Relaxed structures: Fm-3m RbBr(110) on P-1 Ca2V2O7(101)

3 cells of RbBr(110) on 2 of Ca2V2O7(101), with [001] along [010]; the film is strained by +2.5% and −2.3% in the plane and +0.4% along its normal. The learned potential PET-MAD placed the film on the substrate, for up to three pairs of terminations. DFT then relaxed up to 6 Å on each side of the interface, with the rest of the substrate held and the rest of the film rigid, and the same atoms of each slab alone.

The interface (24 Br, 32 Ca, 112 O, 24 Rb and 32 V atoms), relaxed in r2SCAN+rVV10:
224
Lattice="6.9153 0 0 -0.6489 14.4357 0 0 0 56" pbc="T T F"
O 3.728 1.116 6.618
O 3.404 8.334 6.618
Ca 5.85 1.218 7.383
Ca 5.526 8.436 7.383
O 1.129 1.813 7.64
O 0.804 9.031 7.64
V 2.56 0.858 7.79
V 2.236 8.076 7.79
O 1.918 6.483 8.041
O 1.594 13.701 8.041
O 5.548 6.729 8.744
O 5.224 13.947 8.744
O 5.535 2.959 8.814
O 5.21 10.177 8.814
O 3.378 1.235 9.405
O 3.053 8.453 9.405
Ca 0.791 3.172 9.624
Ca 0.467 10.39 9.624
O 3.06 3.957 9.667
O 2.735 11.175 9.667
V 4.202 2.744 9.847
V 3.878 9.961 9.847
Ca 2.722 6.163 10.347
V 6.239 6.677 10.26
Ca 2.398 13.381 10.347
V 5.915 13.894 10.26
O 0.404 5.375 10.4
O 0.08 12.592 10.4
O 0.493 0.954 10.636
O 0.169 8.172 10.636
O 4.763 2.652 11.431
O 4.929 6.436 11.363
O 4.438 9.869 11.431
O 4.604 13.654 11.363
O 0.947 3.08 11.928
O 0.623 10.298 11.928
O 2.596 0.37 12.135
O 2.272 7.588 12.135
O 2.957 4.828 12.445
O 2.633 12.046 12.445
V 1.275 1.339 12.484
V 0.95 8.556 12.484
Ca 5.305 4.503 12.716
Ca 4.98 11.72 12.716
Ca 4.665 0.888 13.054
Ca 4.341 8.106 13.054
O 0.077 0.565 13.323
V 1.782 4.042 13.291
O -0.247 7.783 13.323
V 1.457 11.259 13.291
O 0.448 5.014 13.617
O 0.124 12.232 13.617
O 2.114 2.294 13.841
O 1.79 9.512 13.841
O 5.176 2.798 14.371
O 4.852 10.016 14.371
O 4.694 6.179 14.457
O 4.369 13.397 14.457
O 2.569 4.405 15.119
O 2.244 11.623 15.119
Ca -0.027 6.465 15.339
Ca -0.351 13.683 15.339
O 2.287 7.167 15.392
O 1.963 14.384 15.392
V 3.383 5.882 15.55
V 3.058 13.1 15.55
V 5.782 2.761 15.963
V 5.457 9.979 15.963
O -0.038 1.477 16.121
O -0.362 8.695 16.121
Ca 2.276 2.178 16.173
Ca 1.951 9.396 16.173
O 6.596 4.239 16.394
O 6.271 11.457 16.394
O 4.471 2.465 17.055
O 3.988 5.846 17.142
O 4.146 9.683 17.055
O 3.664 13.063 17.142
O 0.135 6.349 17.672
O -0.189 13.567 17.672
O 1.801 3.63 17.896
O 1.476 10.848 17.896
O 2.496 0.86 18.19
V 0.467 4.602 18.222
O 2.172 8.078 18.19
V 0.143 11.82 18.222
Ca 4.824 0.537 18.459
Ca 4.499 7.755 18.459
Ca 3.859 4.141 18.797
Ca 3.535 11.359 18.797
V 1.3 0.076 19.033
V 0.976 7.294 19.033
O 6.187 3.818 19.065
O 5.862 11.036 19.065
O -0.033 1.048 19.359
O -0.357 8.266 19.359
O 1.308 5.546 19.584
O 0.984 12.764 19.584
O 4.371 6.051 20.113
O 4.046 13.268 20.113
O 4.213 2.213 20.2
O 3.888 9.431 20.2
O 2.087 0.44 20.861
O 1.763 7.657 20.861
Ca 6.407 2.5 21.082
O 1.806 3.201 21.134
Ca 6.083 9.718 21.082
O 1.482 10.419 21.134
V 2.901 1.917 21.292
V 2.577 9.135 21.292
V 4.976 6.014 21.706
V 4.652 13.232 21.706
O 6.072 4.729 21.863
Ca 1.47 5.431 21.916
O 5.747 11.947 21.863
Ca 1.146 12.649 21.916
O 6.115 0.273 22.136
O 5.79 7.491 22.136
O 3.665 5.717 22.798
O 3.341 12.935 22.798
O 3.507 1.88 22.884
O 3.182 9.098 22.884
O 6.569 2.384 23.414
O 6.245 9.602 23.414
O 0.995 6.882 23.639
O 0.671 14.1 23.639
O 1.691 4.113 23.932
O 1.366 11.331 23.932
V -0.014 0.637 23.964
V -0.338 7.854 23.964
Ca 4.018 3.79 24.201
Ca 3.694 11.008 24.201
Ca 3.372 0.124 24.502
Ca 3.065 7.332 24.519
V 0.485 3.355 24.771
O 5.404 7.071 24.823
V 0.172 10.555 24.771
O 5.062 14.292 24.801
O 6.076 4.337 25.086
O 5.762 11.532 25.078
O 0.811 1.596 25.31
O 0.491 8.805 25.336
O 3.892 1.986 25.807
O 3.567 9.211 25.839
O 3.143 12.637 25.882
O 3.427 5.454 25.98
O 1.245 3.698 26.591
O 0.946 10.932 26.608
Ca 5.345 13.023 26.784
O 0.773 13.744 26.776
Ca 5.651 5.756 26.898
V 1.82 12.419 26.978
V 2.122 5.144 27.093
O 1.044 6.479 27.051
V 4.478 1.941 27.387
V 4.151 9.194 27.416
O 5.649 0.743 27.617
Ca 1.061 1.477 27.57
O 5.294 7.976 27.639
Ca 0.686 8.726 27.637
O 5.317 3.479 27.739
O 5.003 10.737 27.739
O 3.187 1.732 28.448
O 2.842 9.058 28.49
O 2.46 12.367 28.512
O 2.76 4.876 28.595
O 6.176 12.78 29.089
V 5.782 11.193 29.318
V 6.066 3.692 29.387
O 6.377 5.303 29.42
O 0.542 2.69 29.51
O 0.218 10.168 29.584
Ca 2.417 10.743 30.034
Ca 2.678 3.223 30.237
O 4.631 11.051 30.526
O 4.963 3.247 30.576
Rb 5.924 0.412 31.134
Br 2.479 0.721 31.95
Br 2.228 5.133 32.399
Rb 5.698 5.261 32.44
Rb 5.716 9.911 32.71
Br 2.174 9.983 32.753
Br 5.537 12.509 34.746
Rb 2.08 12.69 34.698
Rb 2.378 2.717 34.779
Br 5.838 2.792 34.782
Rb 2.211 7.494 34.918
Br 5.662 7.524 34.926
Br 2.549 0.374 37.257
Rb 6.007 0.374 37.257
Br 2.333 5.186 37.257
Rb 5.79 5.186 37.257
Br 2.116 9.998 37.257
Rb 5.574 9.998 37.257
Rb 2.441 2.78 39.69
Br 5.898 2.78 39.69
Rb 2.225 7.592 39.69
Br 5.682 7.592 39.69
Rb 2.008 12.404 39.69
Br 5.466 12.404 39.69
Br 2.549 0.374 42.124
Rb 6.007 0.374 42.124
Br 2.333 5.186 42.124
Rb 5.79 5.186 42.124
Br 2.116 9.998 42.124
Rb 5.574 9.998 42.124
Rb 2.441 2.78 44.557
Br 5.898 2.78 44.557
Rb 2.225 7.592 44.557
Br 5.682 7.592 44.557
Rb 2.008 12.404 44.557
Br 5.466 12.404 44.557
Br 2.555 0.376 47.034
Rb 6.015 0.377 47.029
Br 2.339 5.188 47.034
Rb 5.799 5.189 47.029
Br 2.122 10 47.034
Rb 5.582 10.001 47.029
Rb 2.439 2.777 49.352
Br 5.898 2.791 49.371
Rb 2.223 7.589 49.352
Br 5.681 7.603 49.371
Rb 2.007 12.401 49.352
Br 5.465 12.415 49.371

The strained slab of Fm-3m RbBr(110) alone (24 Br and 24 Rb atoms), relaxed in r2SCAN+rVV10:
48
Lattice="6.9153 0 0 -0.6489 14.4357 0 0 0 30.24" pbc="T T F"
Br 2.562 0.379 6.657
Rb 6.018 0.369 6.675
Br 2.345 5.191 6.657
Rb 5.801 5.181 6.675
Br 2.129 10.003 6.657
Rb 5.585 9.992 6.675
Rb 2.458 2.777 8.997
Br 5.914 2.779 8.992
Rb 2.241 7.589 8.997
Br 5.698 7.591 8.992
Rb 2.025 12.401 8.997
Br 5.481 12.403 8.992
Br 2.563 0.371 11.468
Rb 6.021 0.371 11.468
Br 2.347 5.183 11.468
Rb 5.805 5.183 11.468
Br 2.131 9.995 11.468
Rb 5.588 9.995 11.468
Rb 2.455 2.777 13.902
Br 5.913 2.777 13.902
Rb 2.239 7.589 13.902
Br 5.697 7.589 13.902
Rb 2.023 12.401 13.902
Br 5.48 12.401 13.902
Br 2.563 0.371 16.335
Rb 6.021 0.371 16.335
Br 2.347 5.183 16.335
Rb 5.805 5.183 16.335
Br 2.131 9.995 16.335
Rb 5.588 9.995 16.335
Rb 2.455 2.777 18.769
Br 5.913 2.777 18.769
Rb 2.239 7.589 18.769
Br 5.697 7.589 18.769
Rb 2.023 12.401 18.769
Br 5.48 12.401 18.769
Br 2.569 0.373 21.246
Rb 6.029 0.374 21.241
Br 2.353 5.185 21.246
Rb 5.813 5.186 21.241
Br 2.137 9.997 21.246
Rb 5.597 9.998 21.241
Rb 2.454 2.774 23.563
Br 5.912 2.788 23.583
Rb 2.237 7.585 23.563
Br 5.696 7.6 23.583
Rb 2.021 12.397 23.563
Br 5.479 12.412 23.583
